Relaxed structures: P42/mnm TiO2(101) on R3m MoS2(0001)

2 cells of TiO2(101) on 6 of MoS2(0001), with [10-1] along [10-10]; the film is strained by +3.9% and +0.8% in the plane and −1.6% along its normal. The learned potential PET-MAD placed the film on the substrate, for up to three pairs of terminations. DFT then relaxed up to 6 Å on each side of the interface, with the rest of the substrate held and the rest of the film rigid, and the same atoms of each slab alone.

The interface (24 Mo, 64 O, 48 S and 32 Ti atoms), relaxed in r2SCAN+rVV10:
168
Lattice="0 5.5037 0 -9.5327 0 0 0 0 56" pbc="T T F"
S -7.946 0.926 6.769
S -4.768 0.926 6.769
S -1.591 0.926 6.769
S -6.357 3.678 6.769
S -3.18 3.678 6.769
S -0.002 3.678 6.769
Mo -6.358 0.008 8.323
Mo -3.18 0.008 8.323
Mo -0.003 0.008 8.323
Mo -7.946 2.76 8.323
Mo -4.769 2.76 8.323
Mo -1.591 2.76 8.323
S -7.946 0.927 9.877
S -4.768 0.927 9.877
S -1.591 0.927 9.877
S -6.357 3.679 9.877
S -3.179 3.679 9.877
S -0.002 3.679 9.877
S -6.355 0 12.912
S -3.178 0 12.912
S 0 0 12.912
S -7.944 2.752 12.912
S -4.766 2.752 12.912
S -1.589 2.752 12.912
Mo -6.355 1.835 14.467
Mo -3.178 1.835 14.467
Mo 0 1.835 14.467
Mo -7.944 4.586 14.467
Mo -4.766 4.586 14.467
Mo -1.589 4.586 14.467
S -6.355 0 16.022
S -3.178 0 16.022
S 0 0 16.022
S -7.944 2.752 16.022
S -4.766 2.752 16.022
S -1.589 2.752 16.022
S -6.355 1.835 19.115
S -3.178 1.835 19.115
S 0 1.835 19.115
S -7.944 4.586 19.115
S -4.766 4.586 19.115
S -1.589 4.586 19.115
Mo -7.944 0.917 20.669
Mo -4.766 0.917 20.669
Mo -1.589 0.917 20.669
Mo -6.355 3.669 20.669
Mo -3.178 3.669 20.669
Mo 0 3.669 20.669
S -6.355 1.835 22.224
S -3.178 1.835 22.224
S 0 1.835 22.224
S -7.944 4.586 22.224
S -4.766 4.586 22.224
S -1.589 4.586 22.224
S -4.76 0.895 25.228
S -1.571 0.887 25.248
S -6.356 3.639 25.247
S -3.167 3.647 25.229
S -7.942 0.897 25.256
S -9.519 3.648 25.257
Mo -7.934 2.726 26.817
Mo -4.754 2.729 26.785
Mo -1.587 2.724 26.788
Mo -9.526 5.478 26.817
Mo -6.34 5.476 26.786
Mo -3.173 5.481 26.785
S -7.91 0.884 28.346
S -4.764 0.901 28.327
S -0.017 3.635 28.349
S -3.163 3.653 28.326
S -1.598 0.892 28.373
S -6.329 3.645 28.371
O -8.508 2.324 30.9
O -3.77 2.278 30.865
O -4.084 5.03 30.865
O -8.872 5.075 30.9
Ti -7.692 0.906 31.603
Ti -2.919 0.889 31.589
Ti -4.933 3.641 31.594
Ti -0.157 3.657 31.599
O -6.032 1.87 32.208
O -1.27 1.871 32.208
O -6.581 4.624 32.209
O -1.819 4.62 32.207
O -8.396 0.744 33.276
O -3.637 0.732 33.258
O -8.987 3.496 33.274
O -4.214 3.485 33.26
Ti -5.204 1.827 33.906
Ti -0.442 1.831 33.905
Ti -7.411 4.58 33.906
Ti -2.645 4.581 33.905
O -6.016 0.27 34.645
O -1.253 0.27 34.643
O -6.598 3.022 34.644
O -1.835 3.022 34.645
O -9.008 1.822 35.657
O -4.238 1.821 35.652
O -8.376 4.574 35.656
O -3.613 4.572 35.652
Ti -5.116 0.246 36.378
Ti -0.349 0.246 36.378
Ti -7.502 2.999 36.378
Ti -2.735 2.999 36.378
O -6.613 1.411 37.099
O -1.847 1.411 37.099
O -6.004 4.163 37.099
O -1.238 4.163 37.099
O -8.993 0.218 38.103
O -4.227 0.218 38.103
O -8.39 2.97 38.104
O -3.624 2.97 38.104
Ti -7.502 1.383 38.824
Ti -2.735 1.383 38.824
Ti -5.116 4.134 38.824
Ti -0.349 4.134 38.824
O -6.004 2.547 39.545
O -1.238 2.547 39.545
O -6.613 5.299 39.545
O -1.847 5.299 39.545
O -8.39 1.355 40.549
O -3.624 1.355 40.549
O -8.993 4.106 40.548
O -4.227 4.106 40.548
Ti -5.116 2.518 41.27
Ti -0.349 2.518 41.27
Ti -7.502 5.271 41.27
Ti -2.735 5.271 41.27
O -6.004 0.932 41.99
O -1.238 0.932 41.99
O -6.613 3.683 41.99
O -1.847 3.683 41.99
O -8.993 2.49 42.994
O -4.227 2.49 42.994
O -8.39 5.242 42.995
O -3.624 5.242 42.995
Ti -5.116 0.903 43.716
Ti -0.349 0.903 43.716
Ti -7.502 3.655 43.716
Ti -2.735 3.655 43.716
O -6.621 2.106 44.443
O -1.855 2.106 44.443
O -5.997 4.859 44.444
O -1.231 4.859 44.444
O -8.97 0.894 45.452
O -4.204 0.894 45.452
O -8.414 3.647 45.452
O -3.647 3.647 45.452
Ti -7.618 2.088 46.199
Ti -2.852 2.088 46.199
Ti -5.002 4.839 46.2
Ti -0.236 4.839 46.2
O -6.576 0.465 46.842
O -1.809 0.465 46.842
O -6.041 3.216 46.841
O -1.275 3.216 46.841
O -8.419 2.027 47.898
O -3.653 2.027 47.898
O -8.964 4.779 47.897
O -4.198 4.779 47.897
Ti -7.266 0.33 48.503
Ti -2.5 0.33 48.503
Ti -5.352 3.081 48.504
Ti -0.585 3.081 48.504
O -6.13 1.643 49.263
O -1.363 1.643 49.263
O -6.49 4.394 49.263
O -1.724 4.394 49.263

The strained slab of P42/mnm TiO2(101) alone (64 O and 32 Ti atoms), relaxed in r2SCAN+rVV10:
96
Lattice="0 5.5037 0 -9.5327 0 0 0 0 32" pbc="T T F"
O -8.53 2.273 6.79
O -3.763 2.274 6.79
O -8.851 5.025 6.79
O -4.084 5.025 6.791
Ti -7.72 0.861 7.538
Ti -2.954 0.862 7.537
Ti -4.894 3.613 7.537
Ti -0.127 3.612 7.537
O -6.042 1.873 8.16
O -1.275 1.872 8.16
O -6.573 4.623 8.16
O -1.807 4.624 8.16
O -8.418 0.713 9.206
O -3.652 0.713 9.206
O -8.962 3.464 9.206
O -4.197 3.465 9.206
Ti -5.219 1.824 9.85
Ti -0.453 1.824 9.85
Ti -7.395 4.575 9.849
Ti -2.629 4.576 9.849
O -6.024 0.269 10.599
O -1.257 0.269 10.599
O -6.591 3.021 10.6
O -1.825 3.021 10.6
O -9.001 1.817 11.601
O -4.235 1.817 11.602
O -8.379 4.57 11.602
O -3.613 4.569 11.602
Ti -5.115 0.253 12.331
Ti -0.348 0.253 12.331
Ti -7.5 3.006 12.331
Ti -2.734 3.006 12.331
O -6.612 1.418 13.052
O -1.845 1.418 13.052
O -6.003 4.17 13.052
O -1.237 4.17 13.052
O -8.992 0.225 14.055
O -4.226 0.225 14.055
O -8.389 2.977 14.056
O -3.623 2.977 14.056
Ti -7.5 1.39 14.777
Ti -2.734 1.39 14.777
Ti -5.115 4.141 14.777
Ti -0.348 4.141 14.777
O -6.003 2.554 15.497
O -1.237 2.554 15.497
O -6.612 5.306 15.497
O -1.845 5.306 15.497
O -8.389 1.361 16.502
O -3.623 1.361 16.502
O -8.992 4.113 16.501
O -4.226 4.113 16.501
Ti -5.115 2.525 17.222
Ti -0.348 2.525 17.222
Ti -7.5 5.278 17.222
Ti -2.734 5.278 17.222
O -6.003 0.939 17.943
O -1.237 0.939 17.943
O -6.612 3.69 17.943
O -1.845 3.69 17.943
O -8.992 2.497 18.947
O -4.226 2.497 18.947
O -8.389 5.249 18.948
O -3.623 5.249 18.948
Ti -5.115 0.91 19.668
Ti -0.348 0.91 19.668
Ti -7.5 3.662 19.668
Ti -2.734 3.662 19.668
O -6.62 2.113 20.395
O -1.853 2.113 20.395
O -5.996 4.866 20.396
O -1.229 4.866 20.396
O -8.969 0.901 21.404
O -4.202 0.901 21.404
O -8.412 3.655 21.405
O -3.646 3.655 21.405
Ti -7.617 2.095 22.151
Ti -2.85 2.095 22.151
Ti -5.001 4.846 22.153
Ti -0.235 4.846 22.153
O -6.574 0.472 22.795
O -1.808 0.472 22.795
O -6.04 3.223 22.794
O -1.274 3.223 22.794
O -8.963 4.786 23.85
O -4.197 4.786 23.85
O -8.418 2.034 23.851
O -3.651 2.034 23.851
Ti -7.265 0.337 24.455
Ti -2.499 0.337 24.455
Ti -5.35 3.088 24.456
Ti -0.584 3.088 24.456
O -6.128 1.651 25.216
O -1.362 1.651 25.216
O -6.489 4.402 25.216
O -1.722 4.402 25.216
